Relaxed structures from a DFT study of the fcc Ir(111) / 15.6 O atoms per nm² / fcc Ir(111) junction

They can include metastable forms and reference structures, such as a clean host or a free molecule. Learned potentials proposed many of the starting structures, and made any amorphous part.

The stack (Ir87O9), relaxed in r2SCAN under constraints:
96
Lattice="8.1564 0 0 -4.0782 7.0637 0 0 0 35" pbc="T T F"
Ir 0 1.57 6.5
Ir 2.719 1.57 6.5
Ir 5.438 1.57 6.5
Ir -1.359 3.924 6.5
Ir 1.359 3.924 6.5
Ir 4.078 3.924 6.5
Ir -2.719 6.279 6.5
Ir 0 6.279 6.5
Ir 2.719 6.279 6.5
Ir 1.359 0.785 8.72
Ir 4.078 0.785 8.72
Ir 6.797 0.785 8.72
Ir 0 3.139 8.72
Ir 2.719 3.139 8.72
Ir 5.438 3.139 8.72
Ir -1.359 5.494 8.72
Ir 1.359 5.494 8.72
Ir 4.078 5.494 8.72
Ir 5.436 0.001 10.905
Ir 8.155 -0.001 10.936
Ir 1.358 2.355 10.905
Ir 4.077 2.354 10.936
Ir 6.797 2.353 10.905
Ir -0.001 4.709 10.936
Ir 2.719 4.707 10.905
Ir 5.436 4.71 10.905
Ir -1.36 7.062 10.905
Ir -0.002 1.559 13.152
Ir 2.726 1.574 13.153
Ir 5.427 1.573 13.152
Ir -1.352 3.928 13.153
Ir 1.349 3.928 13.152
Ir 4.076 3.914 13.153
Ir -2.729 6.283 13.152
Ir -0.002 6.268 13.152
Ir 2.726 6.283 13.153
Ir 5.434 0 15.289
Ir 1.356 2.354 15.289
Ir 6.795 2.352 15.289
Ir 2.716 4.706 15.289
Ir 5.434 4.709 15.289
Ir -1.362 7.061 15.289
O 1.331 0.769 16.542
O 4.074 0.812 16.543
O 6.819 0.768 16.543
O 2.741 3.123 16.543
O 5.41 3.123 16.542
O -0.004 3.167 16.543
O -1.337 5.477 16.543
O 1.331 5.478 16.542
O 4.074 5.522 16.543
Ir 1.351 0.78 18.519
Ir 4.073 0.786 18.519
Ir 6.795 0.78 18.519
Ir -0.006 3.141 18.519
Ir 2.717 3.134 18.519
Ir 5.429 3.135 18.519
Ir -1.361 5.489 18.519
Ir 1.351 5.489 18.519
Ir 4.073 5.495 18.519
Ir 1.354 2.352 20.708
Ir 4.073 2.352 20.679
Ir 6.792 2.351 20.708
Ir -0.005 4.706 20.679
Ir 2.714 4.706 20.708
Ir 5.432 4.707 20.708
Ir -1.365 7.06 20.708
Ir 1.354 7.061 20.708
Ir 4.073 7.061 20.679
Ir -0.007 1.568 22.933
Ir 2.709 1.564 22.933
Ir 5.432 1.565 22.933
Ir -1.369 3.919 22.933
Ir 1.354 3.919 22.933
Ir 4.071 3.923 22.933
Ir -2.724 6.274 22.933
Ir -0.007 6.277 22.933
Ir 2.709 6.274 22.933
Ir 1.35 0.78 25.134
Ir 4.069 0.78 25.134
Ir 6.788 0.78 25.134
Ir -0.009 3.134 25.134
Ir 2.71 3.134 25.134
Ir 5.429 3.134 25.134
Ir -1.368 5.489 25.134
Ir 1.35 5.489 25.134
Ir 4.069 5.489 25.134
Ir 1.35 2.349 27.353
Ir 4.069 2.349 27.353
Ir 6.788 2.349 27.353
Ir -0.009 4.704 27.353
Ir 2.71 4.704 27.353
Ir 5.429 4.704 27.353
Ir -1.368 7.059 27.353
Ir 1.35 7.059 27.353
Ir 4.069 7.059 27.353

The stack (Ir87O9), relaxed in r2SCAN under constraints:
96
Lattice="8.1564 0 0 -4.0782 7.0637 0 0 0 35" pbc="T T F"
Ir 0 1.57 6.5
Ir 2.719 1.57 6.5
Ir 5.438 1.57 6.5
Ir -1.359 3.924 6.5
Ir 1.359 3.924 6.5
Ir 4.078 3.924 6.5
Ir -2.719 6.279 6.5
Ir 0 6.279 6.5
Ir 2.719 6.279 6.5
Ir 1.359 0.785 8.72
Ir 4.078 0.785 8.72
Ir 6.797 0.785 8.72
Ir 0 3.139 8.72
Ir 2.719 3.139 8.72
Ir 5.438 3.139 8.72
Ir -1.359 5.494 8.72
Ir 1.359 5.494 8.72
Ir 4.078 5.494 8.72
Ir 0 0 10.937
Ir 5.436 0.001 10.903
Ir 1.358 2.355 10.903
Ir 4.078 2.354 10.937
Ir 6.797 2.353 10.903
Ir 0 4.709 10.937
Ir 2.719 4.707 10.903
Ir 5.436 4.71 10.903
Ir -1.359 7.062 10.903
Ir -0.002 1.558 13.153
Ir 2.728 1.575 13.154
Ir 5.427 1.574 13.153
Ir -1.351 3.929 13.154
Ir 1.348 3.929 13.153
Ir 4.077 3.912 13.153
Ir -2.73 6.283 13.153
Ir -0.002 6.267 13.153
Ir 2.728 6.284 13.154
Ir 5.434 0.001 15.287
Ir 1.355 2.355 15.287
Ir 6.796 2.35 15.287
Ir 2.717 4.705 15.287
Ir 5.433 4.71 15.287
Ir -1.361 7.06 15.287
O 1.329 0.767 16.539
O 4.074 0.816 16.54
O 6.822 0.766 16.541
O 2.743 3.121 16.54
O 5.408 3.122 16.538
O -0.004 3.17 16.541
O -1.335 5.475 16.54
O 1.329 5.477 16.538
O 4.074 5.525 16.541
Ir 1.374 0.793 18.516
Ir 4.076 0.768 18.517
Ir 6.781 0.792 18.517
Ir -0.002 3.122 18.517
Ir 2.703 3.146 18.517
Ir 5.452 3.148 18.516
Ir -1.375 5.501 18.517
Ir 1.374 5.503 18.516
Ir 4.076 5.477 18.517
Ir -0.003 1.569 20.699
Ir 2.716 1.569 20.699
Ir 5.435 1.569 20.699
Ir -1.362 3.923 20.699
Ir 1.357 3.923 20.699
Ir 4.076 3.923 20.699
Ir -2.721 6.278 20.699
Ir -0.003 6.278 20.699
Ir 2.716 6.278 20.699
Ir 0 0.001 22.93
Ir 2.718 0.001 22.934
Ir 5.438 0 22.934
Ir -1.36 2.356 22.934
Ir 1.359 2.354 22.934
Ir 4.078 2.355 22.93
Ir -2.719 4.709 22.934
Ir 0 4.71 22.93
Ir 2.718 4.71 22.934
Ir 1.36 0.786 25.132
Ir 4.079 0.786 25.132
Ir 6.798 0.786 25.132
Ir 0.001 3.141 25.132
Ir 2.72 3.141 25.132
Ir 5.439 3.141 25.132
Ir -1.358 5.495 25.132
Ir 1.36 5.495 25.132
Ir 4.079 5.495 25.132
Ir 0.001 1.571 27.351
Ir 2.72 1.571 27.351
Ir 5.439 1.571 27.351
Ir -1.358 3.926 27.351
Ir 1.36 3.926 27.351
Ir 4.079 3.926 27.351
Ir -2.718 6.28 27.351
Ir 0.001 6.28 27.351
Ir 2.72 6.28 27.351

The stack (Ir87O9), relaxed in r2SCAN under constraints:
96
Lattice="8.1564 0 0 -4.0782 7.0637 0 0 0 35" pbc="T T F"
Ir 0 1.57 6.5
Ir 2.719 1.57 6.5
Ir 5.438 1.57 6.5
Ir -1.359 3.924 6.5
Ir 1.359 3.924 6.5
Ir 4.078 3.924 6.5
Ir -2.719 6.279 6.5
Ir 0 6.279 6.5
Ir 2.719 6.279 6.5
Ir 1.359 0.785 8.72
Ir 4.078 0.785 8.72
Ir 6.797 0.785 8.72
Ir 0 3.139 8.72
Ir 2.719 3.139 8.72
Ir 5.438 3.139 8.72
Ir -1.359 5.494 8.72
Ir 1.359 5.494 8.72
Ir 4.078 5.494 8.72
Ir 5.438 0.009 10.913
Ir 4.067 2.348 10.912
Ir -1.351 2.35 10.913
Ir 1.36 2.364 10.913
Ir -2.719 4.718 10.913
Ir -0.011 4.703 10.912
Ir 2.727 4.705 10.913
Ir -1.351 7.059 10.913
Ir 4.067 7.057 10.912
Ir 0.003 1.567 13.157
Ir 2.714 1.567 13.156
Ir 5.437 1.574 13.157
Ir -1.364 3.922 13.156
Ir 1.359 3.928 13.157
Ir 4.081 3.921 13.157
Ir -2.72 6.283 13.157
Ir 0.003 6.276 13.157
Ir 2.714 6.276 13.156
Ir 4.077 0.785 15.298
Ir 6.796 0.784 15.298
Ir -0.001 3.139 15.298
Ir 2.718 3.139 15.298
Ir -1.36 5.493 15.298
Ir 4.077 5.494 15.298
O 0.027 0.015 16.553
O 2.689 0.016 16.552
O 1.358 2.321 16.552
O 4.105 2.37 16.553
O 6.767 2.37 16.552
O 0.026 4.724 16.553
O 2.689 4.725 16.552
O 5.436 4.676 16.552
O 1.358 7.03 16.552
Ir 0.007 0.004 18.528
Ir 2.715 0.004 18.528
Ir 1.361 2.349 18.528
Ir 4.085 2.358 18.528
Ir 6.793 2.358 18.528
Ir 0.007 4.713 18.528
Ir 2.715 4.713 18.528
Ir 5.439 4.704 18.528
Ir 1.361 7.058 18.528
Ir 1.361 0.785 20.687
Ir 4.079 0.785 20.718
Ir 6.798 0.786 20.718
Ir 0.001 3.139 20.718
Ir 2.719 3.14 20.718
Ir 5.439 3.14 20.687
Ir -1.359 5.495 20.718
Ir 1.361 5.495 20.687
Ir 4.079 5.494 20.718
Ir 0.001 1.572 22.943
Ir 2.724 1.573 22.944
Ir 5.441 1.57 22.943
Ir -1.354 3.927 22.944
Ir 1.362 3.924 22.943
Ir 4.08 3.927 22.943
Ir -2.716 6.279 22.943
Ir 0.001 6.281 22.943
Ir 2.724 6.282 22.944
Ir 0.005 0.003 25.144
Ir 2.724 0.003 25.144
Ir 5.442 0.003 25.144
Ir -1.355 2.357 25.144
Ir 1.364 2.357 25.144
Ir 4.083 2.357 25.144
Ir -2.714 4.712 25.144
Ir 0.005 4.712 25.144
Ir 2.724 4.712 25.144
Ir 1.364 0.788 27.364
Ir 4.083 0.788 27.364
Ir 6.802 0.788 27.364
Ir 0.005 3.142 27.364
Ir 2.724 3.142 27.364
Ir 5.442 3.142 27.364
Ir -1.355 5.497 27.364
Ir 1.364 5.497 27.364
Ir 4.083 5.497 27.364

The stack (Ir88O9), relaxed in r2SCAN under constraints:
97
Lattice="8.1564 0 0 -4.0782 7.0637 0 0 0 35" pbc="T T F"
Ir 0 1.57 6.5
Ir 2.719 1.57 6.5
Ir 5.438 1.57 6.5
Ir -1.359 3.924 6.5
Ir 1.359 3.924 6.5
Ir 4.078 3.924 6.5
Ir -2.719 6.279 6.5
Ir 0 6.279 6.5
Ir 2.719 6.279 6.5
Ir 1.359 0.785 8.72
Ir 4.078 0.785 8.72
Ir 6.797 0.785 8.72
Ir 0 3.139 8.72
Ir 2.719 3.139 8.72
Ir 5.438 3.139 8.72
Ir -1.359 5.494 8.72
Ir 1.359 5.494 8.72
Ir 4.078 5.494 8.72
Ir -0.001 0 10.904
Ir 5.439 0 10.906
Ir -1.358 2.352 10.907
Ir 1.357 2.354 10.907
Ir 4.077 2.354 10.931
Ir -2.72 4.712 10.907
Ir 2.719 4.71 10.906
Ir -1.361 7.062 10.907
Ir 0 4.709 10.958
Ir 0 1.585 13.147
Ir -2.706 6.271 13.147
Ir 2.706 6.272 13.147
Ir 2.743 1.584 13.158
Ir 5.412 1.583 13.156
Ir -1.356 3.926 13.173
Ir 1.355 3.926 13.173
Ir 4.077 3.896 13.156
Ir 0 6.274 13.173
Ir 0.001 0.001 15.277
Ir 2.799 0.018 15.306
Ir 5.358 0.019 15.305
Ir 1.415 2.415 15.306
Ir 6.741 2.416 15.304
Ir 2.695 4.631 15.305
Ir 5.463 4.63 15.304
O 1.367 0.79 16.642
O 4.078 0.831 16.611
O 6.789 0.79 16.642
O 2.758 3.117 16.611
O 5.398 3.117 16.612
O 0 3.158 16.582
O -1.344 5.485 16.582
O 1.346 5.486 16.583
O 4.079 5.485 16.641
Ir 1.358 0.784 18.639
Ir 4.076 0.779 18.599
Ir 6.796 0.784 18.638
Ir -0.002 3.143 18.572
Ir 2.712 3.141 18.599
Ir 5.441 3.142 18.599
Ir -1.357 5.491 18.572
Ir 1.355 5.492 18.573
Ir 4.077 5.493 18.638
Ir -0.001 4.709 20.747
Ir 8.155 -0.001 20.804
Ir -1.357 2.36 20.793
Ir 1.355 2.36 20.793
Ir 4.078 2.354 20.759
Ir -2.713 4.709 20.793
Ir 2.711 4.708 20.793
Ir -1.357 7.058 20.793
Ir 1.354 7.057 20.793
Ir -0.003 1.572 23.018
Ir 2.715 1.568 23.015
Ir 5.435 1.568 23.015
Ir -1.363 3.922 23.023
Ir 1.356 3.923 23.024
Ir 4.075 3.923 23.015
Ir -2.718 6.275 23.018
Ir -0.003 6.277 23.024
Ir 2.712 6.275 23.018
Ir 1.355 0.782 25.22
Ir 4.074 0.782 25.22
Ir 6.792 0.782 25.22
Ir -0.005 3.137 25.22
Ir 2.714 3.137 25.22
Ir 5.433 3.137 25.22
Ir -1.364 5.491 25.22
Ir 1.355 5.491 25.22
Ir 4.074 5.491 25.22
Ir 1.355 2.352 27.44
Ir 4.074 2.352 27.44
Ir 6.792 2.352 27.44
Ir -0.005 4.706 27.44
Ir 2.714 4.706 27.44
Ir 5.433 4.706 27.44
Ir -1.364 7.061 27.44
Ir 1.355 7.061 27.44
Ir 4.074 7.061 27.44

The stack (Ir88O9), relaxed in r2SCAN under constraints:
97
Lattice="8.1564 0 0 -4.0782 7.0637 0 0 0 35" pbc="T T F"
Ir 0 1.57 6.5
Ir 2.719 1.57 6.5
Ir 5.438 1.57 6.5
Ir -1.359 3.924 6.5
Ir 1.359 3.924 6.5
Ir 4.078 3.924 6.5
Ir -2.719 6.279 6.5
Ir 0 6.279 6.5
Ir 2.719 6.279 6.5
Ir 1.359 0.785 8.72
Ir 4.078 0.785 8.72
Ir 6.797 0.785 8.72
Ir 0 3.139 8.72
Ir 2.719 3.139 8.72
Ir 5.438 3.139 8.72
Ir -1.359 5.494 8.72
Ir 1.359 5.494 8.72
Ir 4.078 5.494 8.72
Ir 5.438 0.007 10.908
Ir 1.36 2.367 10.912
Ir 4.081 2.356 10.925
Ir 6.793 2.357 10.925
Ir -0.007 4.705 10.908
Ir 2.725 4.705 10.908
Ir 5.438 4.704 10.925
Ir -1.349 7.058 10.912
Ir 4.065 7.056 10.911
Ir -0.009 1.576 13.159
Ir 2.728 1.575 13.159
Ir 5.438 1.565 13.172
Ir -1.356 3.926 13.172
Ir 1.36 3.945 13.155
Ir 4.075 3.926 13.172
Ir -2.718 6.267 13.159
Ir 0.018 6.269 13.155
Ir 2.7 6.268 13.155
Ir 4.151 0.745 15.315
Ir 6.722 0.744 15.316
Ir 1.358 0.784 15.292
Ir -0.004 3.223 15.314
Ir 2.721 3.222 15.315
Ir -1.289 5.448 15.314
Ir 4.006 5.449 15.316
O 4.087 2.36 16.579
O 6.785 2.36 16.577
O 0.041 4.732 16.63
O 2.676 4.732 16.629
O 5.437 4.696 16.577
O 1.358 7.015 16.629
O 1.358 2.361 16.67
O -1.354 7.059 16.67
O 4.072 7.06 16.67
Ir 5.439 0.005 18.613
Ir 4.086 2.359 18.576
Ir 6.79 2.359 18.575
Ir -0.004 4.707 18.614
Ir 2.724 4.707 18.613
Ir 5.438 4.7 18.575
Ir 0.002 0.001 18.654
Ir 2.718 0.001 18.654
Ir 1.36 2.353 18.654
Ir 1.36 0.785 20.819
Ir 4.083 0.792 20.806
Ir 6.793 0.791 20.806
Ir -0.008 3.139 20.806
Ir 2.727 3.139 20.806
Ir 5.438 3.139 20.755
Ir -1.364 5.487 20.806
Ir 1.36 5.494 20.77
Ir 4.082 5.487 20.806
Ir -0.002 1.573 23.032
Ir 2.726 1.574 23.032
Ir 5.44 1.572 23.037
Ir -1.358 3.925 23.037
Ir 1.362 3.925 23.027
Ir 4.082 3.925 23.037
Ir -2.717 6.276 23.032
Ir 0.002 6.28 23.027
Ir 2.722 6.28 23.027
Ir 0.004 0.002 25.233
Ir 2.723 0.002 25.233
Ir 5.442 0.002 25.233
Ir -1.355 2.357 25.233
Ir 1.363 2.357 25.233
Ir 4.082 2.357 25.233
Ir -2.715 4.711 25.233
Ir 0.004 4.711 25.233
Ir 2.723 4.711 25.233
Ir 1.363 0.787 27.453
Ir 4.082 0.787 27.453
Ir 6.801 0.787 27.453
Ir 0.004 3.142 27.453
Ir 2.723 3.142 27.453
Ir 5.442 3.142 27.453
Ir -1.355 5.496 27.453
Ir 1.363 5.496 27.453
Ir 4.082 5.496 27.453

The stack (Ir87O9), relaxed in r2SCAN under constraints:
96
Lattice="8.1564 0 0 -4.0782 7.0637 0 0 0 35" pbc="T T F"
Ir 0 1.57 6.5
Ir 2.719 1.57 6.5
Ir 5.438 1.57 6.5
Ir -1.359 3.924 6.5
Ir 1.359 3.924 6.5
Ir 4.078 3.924 6.5
Ir -2.719 6.279 6.5
Ir 0 6.279 6.5
Ir 2.719 6.279 6.5
Ir 1.359 0.785 8.72
Ir 4.078 0.785 8.72
Ir 6.797 0.785 8.72
Ir 0 3.139 8.72
Ir 2.719 3.139 8.72
Ir 5.438 3.139 8.72
Ir -1.359 5.494 8.72
Ir 1.359 5.494 8.72
Ir 4.078 5.494 8.72
Ir 5.437 0.002 10.917
Ir -1.358 2.352 10.917
Ir 1.358 2.357 10.917
Ir 4.071 2.35 10.918
Ir -2.72 4.712 10.917
Ir -0.007 4.705 10.918
Ir 2.72 4.707 10.917
Ir -1.358 7.061 10.917
Ir 4.071 7.06 10.918
Ir -0.001 1.568 13.154
Ir 2.717 1.568 13.152
Ir 5.436 1.57 13.154
Ir -1.361 3.923 13.152
Ir 1.358 3.924 13.154
Ir 4.077 3.922 13.154
Ir -2.721 6.279 13.154
Ir -0.001 6.277 13.154
Ir 2.717 6.278 13.152
Ir 4.076 0.784 15.29
Ir 6.795 0.783 15.29
Ir -0.002 3.138 15.29
Ir 2.717 3.138 15.29
Ir -1.361 5.492 15.29
Ir 4.076 5.493 15.29
O 0.03 1.55 16.52
O 2.684 1.549 16.52
O 5.436 1.605 16.52
O -1.394 3.904 16.52
O 4.109 3.904 16.52
O 1.358 3.96 16.52
O -2.72 6.315 16.52
O 0.03 6.259 16.52
O 2.684 6.259 16.52
Ir 5.436 1.55 18.514
Ir -0.017 1.577 18.514
Ir 2.738 1.58 18.514
Ir -1.34 3.935 18.514
Ir 1.358 3.904 18.514
Ir 4.061 3.932 18.514
Ir -2.721 6.259 18.514
Ir -0.017 6.286 18.514
Ir 2.738 6.289 18.514
Ir 0 0 20.703
Ir 2.716 0 20.703
Ir 1.358 2.351 20.703
Ir 4.079 2.354 20.703
Ir 6.794 2.354 20.703
Ir 0 4.709 20.703
Ir 2.716 4.709 20.703
Ir 5.437 4.706 20.703
Ir 1.358 7.061 20.703
Ir 1.361 0.785 22.925
Ir 4.08 0.785 22.935
Ir 6.799 0.785 22.935
Ir 0.001 3.14 22.935
Ir 2.721 3.139 22.935
Ir 5.44 3.14 22.925
Ir -1.358 5.494 22.935
Ir 1.361 5.494 22.925
Ir 4.08 5.495 22.935
Ir 0.003 1.571 25.133
Ir 2.722 1.571 25.133
Ir 5.441 1.571 25.133
Ir -1.356 3.926 25.133
Ir 1.363 3.926 25.133
Ir 4.081 3.926 25.133
Ir -2.716 6.28 25.133
Ir 0.003 6.28 25.133
Ir 2.722 6.28 25.133
Ir 0.003 0.001 27.353
Ir 2.722 0.001 27.353
Ir 5.441 0.001 27.353
Ir -1.356 2.356 27.353
Ir 1.363 2.356 27.353
Ir 4.081 2.356 27.353
Ir -2.716 4.71 27.353
Ir 0.003 4.71 27.353
Ir 2.722 4.71 27.353

The stack (Ir87O9), relaxed in r2SCAN under constraints:
96
Lattice="8.1564 0 0 -4.0782 7.0637 0 0 0 35" pbc="T T F"
Ir 0 1.57 6.5
Ir 2.719 1.57 6.5
Ir 5.438 1.57 6.5
Ir -1.359 3.924 6.5
Ir 1.359 3.924 6.5
Ir 4.078 3.924 6.5
Ir -2.719 6.279 6.5
Ir 0 6.279 6.5
Ir 2.719 6.279 6.5
Ir 1.359 0.785 8.72
Ir 4.078 0.785 8.72
Ir 6.797 0.785 8.72
Ir 0 3.139 8.72
Ir 2.719 3.139 8.72
Ir 5.438 3.139 8.72
Ir -1.359 5.494 8.72
Ir 1.359 5.494 8.72
Ir 4.078 5.494 8.72
Ir -1.354 2.351 10.902
Ir 1.363 2.36 10.929
Ir 4.07 2.364 10.909
Ir 0.003 4.705 10.914
Ir 5.424 4.71 10.91
Ir -1.356 7.062 10.906
Ir 1.365 7.06 10.913
Ir 4.072 7.056 10.927
Ir 2.712 4.712 10.989
Ir 2.753 1.519 13.045
Ir -2.659 6.274 13.044
Ir 0.039 6.256 13.12
Ir -0.001 1.568 13.188
Ir 5.468 1.573 13.159
Ir -1.348 3.893 13.16
Ir 1.342 3.936 13.199
Ir 4.085 3.921 13.173
Ir 2.7 6.285 13.199
O 2.916 1.269 14.963
O -2.363 6.254 14.962
Ir 6.754 0.834 15.31
Ir -0.062 3.148 15.307
Ir 5.53 3.084 15.376
Ir 2.699 3.147 15.483
Ir 4.058 5.503 15.483
Ir -0.604 6.624 15.802
O 5.24 0.063 16.494
O -0.155 4.845 16.494
O 2.541 4.809 16.542
O 8.052 0.059 16.644
O 1.253 2.409 16.644
O 4.121 2.435 16.7
O 5.388 4.628 16.699
Ir 5.357 0.053 18.525
Ir -0.086 4.753 18.525
Ir 2.671 0.027 18.582
Ir 8.088 0.051 18.607
Ir 1.281 2.388 18.607
Ir 4.021 2.394 18.635
Ir 6.728 2.394 18.607
Ir 5.375 4.737 18.634
Ir 2.626 4.762 18.572
Ir 1.276 5.541 20.738
Ir 1.282 0.829 20.751
Ir 4.011 0.829 20.764
Ir 6.719 0.814 20.764
Ir -0.063 3.192 20.764
Ir 2.641 3.183 20.776
Ir 5.359 3.184 20.791
Ir -1.431 5.531 20.763
Ir 4.003 5.54 20.776
Ir -0.067 1.612 22.993
Ir 2.653 1.613 23.003
Ir 5.362 1.607 22.998
Ir -1.426 3.975 22.998
Ir 1.281 3.966 22.994
Ir 4.012 3.965 22.993
Ir -2.787 6.319 23.003
Ir -0.065 6.319 23.017
Ir 2.647 6.329 22.993
Ir 2.652 0.043 25.199
Ir 5.371 0.043 25.199
Ir 8.09 0.043 25.199
Ir 1.293 2.398 25.199
Ir 4.011 2.398 25.199
Ir 6.73 2.398 25.199
Ir -0.067 4.752 25.199
Ir 2.652 4.752 25.199
Ir 5.371 4.752 25.199
Ir 1.293 0.828 27.419
Ir 4.011 0.828 27.419
Ir 6.73 0.828 27.419
Ir -0.067 3.183 27.419
Ir 2.652 3.183 27.419
Ir 5.371 3.183 27.419
Ir -1.426 5.537 27.419
Ir 1.293 5.537 27.419
Ir 4.011 5.537 27.419

The stack (Ir87O9), relaxed in r2SCAN under constraints:
96
Lattice="8.1564 0 0 -4.0782 7.0637 0 0 0 35" pbc="T T F"
Ir 0 1.57 6.5
Ir 2.719 1.57 6.5
Ir 5.438 1.57 6.5
Ir -1.359 3.924 6.5
Ir 1.359 3.924 6.5
Ir 4.078 3.924 6.5
Ir -2.719 6.279 6.5
Ir 0 6.279 6.5
Ir 2.719 6.279 6.5
Ir 1.359 0.785 8.72
Ir 4.078 0.785 8.72
Ir 6.797 0.785 8.72
Ir 0 3.139 8.72
Ir 2.719 3.139 8.72
Ir 5.438 3.139 8.72
Ir -1.359 5.494 8.72
Ir 1.359 5.494 8.72
Ir 4.078 5.494 8.72
Ir -1.353 2.353 10.892
Ir 1.364 2.366 10.926
Ir 4.063 2.376 10.914
Ir 0.009 4.708 10.915
Ir 2.711 4.711 10.927
Ir 5.418 4.708 10.919
Ir 4.079 7.049 10.939
Ir -1.36 7.058 10.908
Ir 1.373 7.062 10.937
Ir 2.742 1.514 13.035
Ir 5.453 1.541 13.126
Ir -1.353 3.901 13.123
Ir -2.672 6.273 13.092
Ir 0.02 6.26 13.134
Ir 0.002 1.561 13.166
Ir 1.339 3.939 13.199
Ir 4.078 3.947 13.213
Ir 2.708 6.285 13.187
O 2.851 1.273 14.963
O -2.328 6.126 15.058
Ir 6.742 0.783 15.27
Ir 5.424 3.088 15.263
Ir -0.074 3.18 15.274
Ir 2.688 3.152 15.503
Ir 4.21 5.337 15.742
Ir -0.606 6.645 15.8
O 5.222 0.094 16.493
O -0.212 4.872 16.494
O 8.038 0.021 16.633
O 1.242 2.441 16.644
O 2.496 4.833 16.559
O 6.722 2.429 16.672
O 4.086 2.461 16.705
Ir 5.279 0.104 18.529
Ir -0.17 4.832 18.525
Ir 5.243 4.872 18.51
Ir 2.59 0.082 18.557
Ir 8.024 0.12 18.601
Ir 1.227 2.458 18.607
Ir 3.963 2.48 18.632
Ir 6.658 2.486 18.624
Ir 2.559 4.816 18.575
Ir 1.217 0.905 20.744
Ir 3.933 0.906 20.742
Ir -1.511 5.606 20.747
Ir 1.202 5.617 20.723
Ir 6.646 0.896 20.753
Ir -0.139 3.274 20.766
Ir 2.58 3.258 20.776
Ir 5.302 3.273 20.772
Ir 3.927 5.618 20.761
Ir -0.144 1.689 22.976
Ir 2.581 1.69 22.995
Ir 5.288 1.689 22.979
Ir 1.216 4.048 22.995
Ir 3.931 4.048 22.991
Ir -1.502 4.055 22.985
Ir -2.862 6.399 22.995
Ir -0.146 6.392 22.989
Ir 2.579 6.396 22.984
Ir 2.578 0.121 25.188
Ir 5.296 0.121 25.188
Ir 8.015 0.121 25.188
Ir 1.218 2.476 25.188
Ir 3.937 2.476 25.188
Ir 6.656 2.476 25.188
Ir -0.141 4.83 25.188
Ir 2.578 4.83 25.188
Ir 5.296 4.83 25.188
Ir 1.218 0.906 27.407
Ir 3.937 0.906 27.407
Ir 6.656 0.906 27.407
Ir -0.141 3.26 27.407
Ir 2.578 3.26 27.407
Ir 5.296 3.26 27.407
Ir -1.501 5.615 27.407
Ir 1.218 5.615 27.407
Ir 3.937 5.615 27.407

The stack (Ir87O9), relaxed in r2SCAN under constraints:
96
Lattice="8.1564 0 0 -4.0782 7.0637 0 0 0 35" pbc="T T F"
Ir 0 1.57 6.5
Ir 2.719 1.57 6.5
Ir 5.438 1.57 6.5
Ir -1.359 3.924 6.5
Ir 1.359 3.924 6.5
Ir 4.078 3.924 6.5
Ir -2.719 6.279 6.5
Ir 0 6.279 6.5
Ir 2.719 6.279 6.5
Ir 1.359 0.785 8.72
Ir 4.078 0.785 8.72
Ir 6.797 0.785 8.72
Ir 0 3.139 8.72
Ir 2.719 3.139 8.72
Ir 5.438 3.139 8.72
Ir -1.359 5.494 8.72
Ir 1.359 5.494 8.72
Ir 4.078 5.494 8.72
Ir 2.709 0.002 10.915
Ir 8.151 0.002 10.901
Ir -1.35 2.345 10.93
Ir 1.354 2.356 10.901
Ir 4.069 2.357 10.915
Ir 0.01 4.7 10.93
Ir 2.714 4.711 10.901
Ir 5.428 4.711 10.915
Ir 1.369 7.054 10.93
Ir -0.017 1.577 13.134
Ir 1.342 3.931 13.134
Ir 2.701 6.286 13.134
Ir 2.712 1.572 13.187
Ir 5.423 1.576 13.158
Ir -1.374 3.931 13.158
Ir 4.072 3.927 13.187
Ir -2.725 6.281 13.187
Ir -0.015 6.285 13.158
Ir 8.124 0.016 15.256
Ir 4.068 0.786 15.267
Ir 1.327 2.37 15.256
Ir 5.427 3.141 15.267
Ir 2.686 4.725 15.256
Ir -1.37 5.495 15.267
O -0.04 1.589 16.496
O 2.695 1.58 16.519
O 5.424 1.573 16.518
O -1.373 3.928 16.518
O 1.319 3.943 16.496
O 4.054 3.934 16.519
O -2.743 6.289 16.519
O -0.013 6.282 16.518
O 2.679 6.298 16.496
Ir -0.012 1.57 18.491
Ir 2.682 1.585 18.495
Ir 5.408 1.58 18.498
Ir -1.389 3.935 18.498
Ir 1.348 3.925 18.491
Ir 4.041 3.939 18.495
Ir -2.756 6.294 18.495
Ir -0.029 6.29 18.498
Ir 2.707 6.279 18.491
Ir 1.334 0.793 20.677
Ir 4.051 0.794 20.7
Ir 6.757 0.803 20.67
Ir 2.694 3.148 20.677
Ir 5.41 3.149 20.7
Ir -0.04 3.157 20.67
Ir -1.387 5.503 20.7
Ir 1.32 5.512 20.67
Ir 4.053 5.502 20.677
Ir 2.687 0.01 22.91
Ir 5.412 0.006 22.916
Ir 8.13 0.006 22.918
Ir 1.333 2.361 22.918
Ir 4.046 2.364 22.91
Ir 6.771 2.36 22.916
Ir -0.026 4.715 22.916
Ir 2.692 4.715 22.918
Ir 5.406 4.719 22.91
Ir -0.031 1.577 25.114
Ir 2.688 1.577 25.114
Ir 5.406 1.577 25.114
Ir -1.391 3.931 25.114
Ir 1.328 3.931 25.114
Ir 4.047 3.931 25.114
Ir -2.75 6.286 25.114
Ir -0.031 6.286 25.114
Ir 2.688 6.286 25.114
Ir 1.328 0.792 27.334
Ir 4.047 0.792 27.334
Ir 6.766 0.792 27.334
Ir -0.031 3.146 27.334
Ir 2.688 3.146 27.334
Ir 5.406 3.146 27.334
Ir -1.391 5.501 27.334
Ir 1.328 5.501 27.334
Ir 4.047 5.501 27.334
